Relaxed structures: P42/nmc HfO2(001) on Fm-3m YN(100)

1 cell of HfO2(001) on 1 of YN(100), with [010] along [011]; the film is strained by −3.0% and −3.0% in the plane and +1.7% along its normal. The learned potential PET-MAD placed the film on the substrate, for up to three pairs of terminations. DFT then relaxed up to 6 Å on each side of the interface, with the rest of the substrate held and the rest of the film rigid, and the same atoms of each slab alone.

The interface (7 Hf, 10 N, 14 O and 10 Y atoms), relaxed in r2SCAN+rVV10:
41
Lattice="3.4554 0 0 0 3.4554 0 0 0 56" pbc="T T F"
Y 1.728 1.726 6.925
N 3.451 3.452 6.962
Y 0.003 0 9.307
N 1.723 1.727 9.289
N 0 0 11.76
Y 1.728 1.728 11.76
Y 0 0 14.203
N 1.728 1.728 14.203
N 0 0 16.646
Y 1.728 1.728 16.646
Y 0 0 19.09
N 1.728 1.728 19.09
N 0 0 21.533
Y 1.728 1.728 21.533
Y 0 0 23.976
N 1.728 1.728 23.976
N 0.008 0.001 26.411
Y 1.718 1.73 26.42
Y 3.432 0.003 28.824
N 1.755 1.731 28.848
O 0.526 0.005 30.986
Hf 1.15 1.732 31.792
O 2.887 1.735 32.814
O 1.196 0.006 33.423
Hf 2.925 0.032 34.453
O 2.918 1.758 35.498
O 1.188 0.029 36.039
Hf 1.161 1.758 37.092
O 2.888 1.756 38.157
O 1.16 0.029 38.648
Hf 2.888 0.028 39.713
O 2.889 1.756 40.778
O 1.16 0.03 41.269
Hf 1.161 1.758 42.334
O 2.888 1.756 43.379
O 1.161 0.029 43.949
Hf 2.887 0.025 44.983
O 2.905 1.754 45.997
O 1.179 0.026 46.684
Hf 1.175 1.754 47.668
O 2.904 1.756 48.658

The strained slab of P42/nmc HfO2(001) alone (7 Hf and 14 O atoms), relaxed in r2SCAN+rVV10:
21
Lattice="3.4554 0 0 0 3.4554 0 0 0 32" pbc="T T F"
O 0.506 3.32 7.063
Hf 0.507 1.592 8.048
O 2.235 1.591 9.031
O 0.507 3.318 9.72
Hf 2.235 3.318 10.73
O 2.236 1.59 11.765
O 0.508 3.318 12.334
Hf 0.509 1.59 13.379
O 2.237 1.588 14.444
O 0.509 3.317 14.935
Hf 2.236 3.316 16
O 2.237 1.589 17.065
O 0.508 3.317 17.556
Hf 0.509 1.59 18.621
O 2.236 1.589 19.666
O 0.51 3.317 20.236
Hf 2.236 3.313 21.27
O 2.253 1.586 22.284
O 0.527 3.314 22.971
Hf 0.523 1.586 23.955
O 2.252 1.589 24.945
